Relaxed structures from a DFT study of the reaction SiH2Cl2(g) → SiHCl2* + H* (dissociative adsorption; SiHCl2 goes to the Si adatom and H to the Si rest atom) at an adatom and the nearest rest atom (bare Si and bare Si) on clean Si(111)-2×2 with adatoms

They can include metastable forms and reference structures, such as a clean host or a free molecule. Learned potentials proposed many of the starting structures, and made any amorphous part.

A slab (Cl2H14Si100), relaxed in r2SCAN+rVV10 with the first 36 atoms held:
116
Lattice="13.3149 0 0 6.6575 11.5311 0 0 0 30" pbc="T T F"
H 0 0 6
H 6.657 0 6
H 3.329 1.922 6
H 9.986 1.922 6
H 6.658 3.844 6
H 13.315 3.844 6
H 3.329 5.766 6
H 9.986 5.766 6
H 6.657 7.687 6
H 13.315 7.687 6
H 9.986 9.609 6
H 16.644 9.609 6
Si 0 0 7.49
Si 6.657 0 7.49
Si 3.329 1.922 7.49
Si 9.986 1.922 7.49
Si 6.658 3.844 7.49
Si 13.315 3.844 7.49
Si 3.329 5.766 7.49
Si 9.986 5.766 7.49
Si 6.657 7.687 7.49
Si 13.315 7.687 7.49
Si 9.986 9.609 7.49
Si 16.644 9.609 7.49
Si 2.219 0 8.275
Si 8.877 0 8.275
Si 5.548 1.922 8.275
Si 12.205 1.922 8.275
Si 2.219 3.844 8.275
Si 8.877 3.844 8.275
Si 5.548 5.766 8.275
Si 12.205 5.766 8.275
Si 8.877 7.687 8.275
Si 15.534 7.687 8.275
Si 5.548 9.609 8.275
Si 12.205 9.609 8.275
Si 2.216 0.007 10.637
Si 5.548 1.922 10.588
Si 12.213 1.922 10.637
Si 2.216 3.837 10.637
Si 8.873 3.85 10.637
Si 5.555 5.766 10.637
Si 12.206 5.765 10.588
Si 8.873 7.681 10.636
Si 15.53 7.694 10.637
Si 5.547 9.609 10.588
Si 12.213 9.61 10.637
Si 15.53 11.525 10.637
Si 4.451 0.021 11.395
Si 7.743 1.922 11.395
Si 4.451 3.823 11.395
Si 11.108 3.864 11.394
Si 14.401 5.766 11.394
Si 4.45 7.708 11.394
Si 11.108 7.666 11.393
Si 7.742 9.609 11.393
Si 17.766 11.51 11.394
Si 1.109 1.922 11.461
Si 7.767 5.766 11.461
Si 14.425 9.609 11.461
Si 4.476 0.065 13.747
Si 7.69 1.922 13.748
Si 4.477 3.777 13.747
Si 11.134 3.91 13.747
Si 14.348 5.767 13.746
Si 11.134 7.621 13.744
Si 4.476 7.754 13.747
Si 7.69 9.61 13.744
Si 17.793 11.464 13.747
Si 1.109 1.922 13.837
Si 7.768 5.767 13.838
Si 14.425 9.609 13.837
Si 9.986 1.92 14.172
Si 3.329 5.765 14.173
Si 9.985 9.607 14.172
Si 0.004 0.006 14.657
Si 3.321 1.922 14.657
Si 13.318 3.839 14.657
Si 6.661 3.851 14.657
Si 9.981 5.766 14.656
Si 6.661 7.683 14.657
Si 13.318 7.693 14.657
Si 16.637 9.61 14.657
Si 13.318 11.525 14.657
Si 9.985 1.93 16.447
Si 16.64 5.771 16.447
Si 9.985 9.617 16.443
Si 6.584 0.126 17.059
Si 3.472 1.925 17.059
Si 6.584 3.721 17.058
Si 13.24 3.978 17.06
Si 10.136 5.77 17.06
Si 13.239 7.565 17.059
Si 6.583 7.819 17.06
Si 16.79 9.614 17.059
Si 6.583 11.404 17.06
Si 8.932 0.097 17.572
Si 12.098 1.925 17.568
Si 8.932 3.754 17.572
Si 15.588 3.942 17.573
Si 5.437 5.769 17.572
Si 15.587 7.598 17.568
Si 8.932 7.785 17.568
Si 12.092 9.611 17.572
Si 8.932 11.437 17.577
Si 5.546 1.925 18.172
Si 12.206 5.771 18.184
Si 18.86 9.612 18.183
Si 9.992 1.923 18.849
Si 9.994 9.609 18.85
Si 16.641 5.772 18.852
Cl 14.357 9.518 20.489
H 7.405 0.837 20.745
Si 13.727 11.169 21.531
Cl 11.705 11.093 21.8
H 14.37 11.136 22.856

A slab (Cl2H14Si100), relaxed in r2SCAN+rVV10 with the first 36 atoms held:
116
Lattice="13.3149 0 0 6.6575 11.5311 0 0 0 30" pbc="T T F"
H 0 0 6
H 6.657 0 6
H 3.329 1.922 6
H 9.986 1.922 6
H 6.658 3.844 6
H 13.315 3.844 6
H 3.329 5.766 6
H 9.986 5.766 6
H 6.657 7.687 6
H 13.315 7.687 6
H 9.986 9.609 6
H 16.644 9.609 6
Si 0 0 7.49
Si 6.657 0 7.49
Si 3.329 1.922 7.49
Si 9.986 1.922 7.49
Si 6.658 3.844 7.49
Si 13.315 3.844 7.49
Si 3.329 5.766 7.49
Si 9.986 5.766 7.49
Si 6.657 7.687 7.49
Si 13.315 7.687 7.49
Si 9.986 9.609 7.49
Si 16.644 9.609 7.49
Si 2.219 0 8.275
Si 8.877 0 8.275
Si 5.548 1.922 8.275
Si 12.205 1.922 8.275
Si 2.219 3.844 8.275
Si 8.877 3.844 8.275
Si 5.548 5.766 8.275
Si 12.205 5.766 8.275
Si 8.877 7.687 8.275
Si 15.534 7.687 8.275
Si 5.548 9.609 8.275
Si 12.205 9.609 8.275
Si 2.215 0.007 10.637
Si 5.547 1.922 10.589
Si 12.212 1.923 10.637
Si 15.529 3.838 10.636
Si 8.873 3.851 10.637
Si 5.555 5.766 10.637
Si 12.205 5.766 10.589
Si 8.873 7.682 10.637
Si 15.53 7.694 10.637
Si 5.548 9.61 10.589
Si 12.212 9.61 10.637
Si 15.53 11.525 10.636
Si 4.449 0.021 11.395
Si 7.743 1.922 11.392
Si 4.449 3.823 11.393
Si 11.107 3.865 11.395
Si 14.399 5.766 11.394
Si 4.45 7.709 11.394
Si 11.107 7.667 11.395
Si 7.743 9.61 11.395
Si 17.765 11.511 11.395
Si 1.109 1.923 11.46
Si 7.767 5.767 11.458
Si 14.424 9.609 11.459
Si 4.474 0.068 13.748
Si 7.69 1.923 13.745
Si 4.473 3.78 13.745
Si 11.133 3.912 13.749
Si 14.347 5.767 13.747
Si 11.133 7.622 13.748
Si 4.476 7.756 13.746
Si 7.689 9.611 13.749
Si 17.791 11.466 13.748
Si 14.423 1.924 13.836
Si 7.767 5.77 13.832
Si 14.424 9.609 13.834
Si 9.985 1.923 14.174
Si 16.642 5.769 14.173
Si 9.985 9.61 14.176
Si 6.66 3.853 14.645
Si 13.318 0.008 14.658
Si 3.32 1.924 14.656
Si 13.318 3.839 14.658
Si 9.977 5.767 14.657
Si 6.66 7.682 14.658
Si 13.318 7.695 14.656
Si 16.636 9.61 14.655
Si 13.318 11.524 14.651
Si 9.985 1.929 16.449
Si 16.639 5.77 16.444
Si 9.982 9.617 16.45
Si 6.586 3.727 17.041
Si 6.59 0.12 17.052
Si 3.465 1.928 17.059
Si 13.242 3.974 17.061
Si 10.132 5.771 17.06
Si 13.239 7.563 17.058
Si 6.583 7.814 17.061
Si 16.791 9.611 17.058
Si 19.896 11.406 17.06
Si 8.934 0.097 17.57
Si 12.095 1.926 17.572
Si 8.929 3.755 17.573
Si 15.589 3.947 17.579
Si 5.432 5.766 17.574
Si 15.586 7.597 17.569
Si 8.93 7.786 17.574
Si 12.093 9.61 17.573
Si 8.928 11.44 17.576
Si 5.552 1.924 18.143
Si 12.204 5.768 18.178
Si 18.861 9.61 18.178
Si 9.986 1.923 18.852
Si 16.641 5.767 18.853
Si 9.984 9.61 18.855
H 6.732 4.235 20.061
Si 6.353 3.541 21.305
H 6.816 2.148 21.396
Cl 4.314 3.598 21.511
Cl 7.182 4.591 22.855

A slab (Cl2H14Si100), relaxed in r2SCAN+rVV10 with the first 36 atoms held:
116
Lattice="13.3149 0 0 6.6575 11.5311 0 0 0 30" pbc="T T F"
H 0 0 6
H 6.657 0 6
H 3.329 1.922 6
H 9.986 1.922 6
H 6.658 3.844 6
H 13.315 3.844 6
H 3.329 5.766 6
H 9.986 5.766 6
H 6.657 7.687 6
H 13.315 7.687 6
H 9.986 9.609 6
H 16.644 9.609 6
Si 0 0 7.49
Si 6.657 0 7.49
Si 3.329 1.922 7.49
Si 9.986 1.922 7.49
Si 6.658 3.844 7.49
Si 13.315 3.844 7.49
Si 3.329 5.766 7.49
Si 9.986 5.766 7.49
Si 6.657 7.687 7.49
Si 13.315 7.687 7.49
Si 9.986 9.609 7.49
Si 16.644 9.609 7.49
Si 2.219 0 8.275
Si 8.877 0 8.275
Si 5.548 1.922 8.275
Si 12.205 1.922 8.275
Si 2.219 3.844 8.275
Si 8.877 3.844 8.275
Si 5.548 5.766 8.275
Si 12.205 5.766 8.275
Si 8.877 7.687 8.275
Si 15.534 7.687 8.275
Si 5.548 9.609 8.275
Si 12.205 9.609 8.275
Si 2.215 0.007 10.636
Si 5.548 1.922 10.589
Si 12.212 1.922 10.637
Si 2.215 3.838 10.637
Si 8.873 3.851 10.636
Si 5.555 5.766 10.637
Si 12.206 5.766 10.589
Si 8.873 7.682 10.637
Si 15.531 7.694 10.636
Si 5.548 9.609 10.589
Si 12.213 9.609 10.637
Si 15.531 11.525 10.637
Si 4.449 0.021 11.393
Si 7.744 1.923 11.393
Si 4.45 3.823 11.394
Si 11.108 3.865 11.395
Si 14.401 5.766 11.395
Si 4.45 7.708 11.395
Si 11.108 7.667 11.395
Si 7.743 9.61 11.395
Si 17.766 11.51 11.395
Si 1.109 1.922 11.46
Si 7.767 5.766 11.46
Si 14.425 9.609 11.458
Si 4.474 0.066 13.745
Si 7.693 1.924 13.745
Si 4.477 3.778 13.748
Si 11.134 3.911 13.748
Si 14.348 5.767 13.749
Si 11.134 7.621 13.748
Si 4.476 7.755 13.749
Si 7.691 9.611 13.748
Si 17.792 11.465 13.747
Si 14.423 1.923 13.835
Si 7.767 5.768 13.835
Si 14.425 9.609 13.832
Si 9.988 1.922 14.175
Si 3.329 5.766 14.175
Si 9.986 9.608 14.175
Si 13.319 11.525 14.646
Si 0.004 0.008 14.658
Si 3.32 1.922 14.654
Si 13.318 3.839 14.657
Si 6.662 3.852 14.655
Si 9.979 5.766 14.658
Si 6.661 7.683 14.658
Si 13.319 7.695 14.656
Si 16.636 9.61 14.656
Si 9.984 1.93 16.447
Si 16.641 5.772 16.449
Si 9.983 9.616 16.448
Si 6.585 0.127 17.042
Si 3.469 1.925 17.055
Si 6.586 3.724 17.056
Si 13.241 3.973 17.061
Si 10.131 5.769 17.06
Si 13.239 7.565 17.059
Si 6.584 7.817 17.061
Si 16.788 9.615 17.059
Si 19.898 11.408 17.06
Si 8.929 0.1 17.571
Si 12.094 1.925 17.572
Si 8.931 3.752 17.578
Si 15.588 3.942 17.573
Si 5.437 5.769 17.574
Si 15.587 7.598 17.573
Si 8.932 7.787 17.574
Si 12.094 9.615 17.572
Si 8.93 11.44 17.578
Si 5.547 1.922 18.154
Si 12.205 5.77 18.177
Si 18.861 9.613 18.177
Si 9.98 1.925 18.855
Si 16.643 5.768 18.854
Si 9.989 9.617 18.855
H 13.601 11.085 20.014
Si 6.696 0.019 21.392
Cl 4.681 0.119 21.714
Cl 7.56 1.853 21.651
H 13.928 10.64 22.397
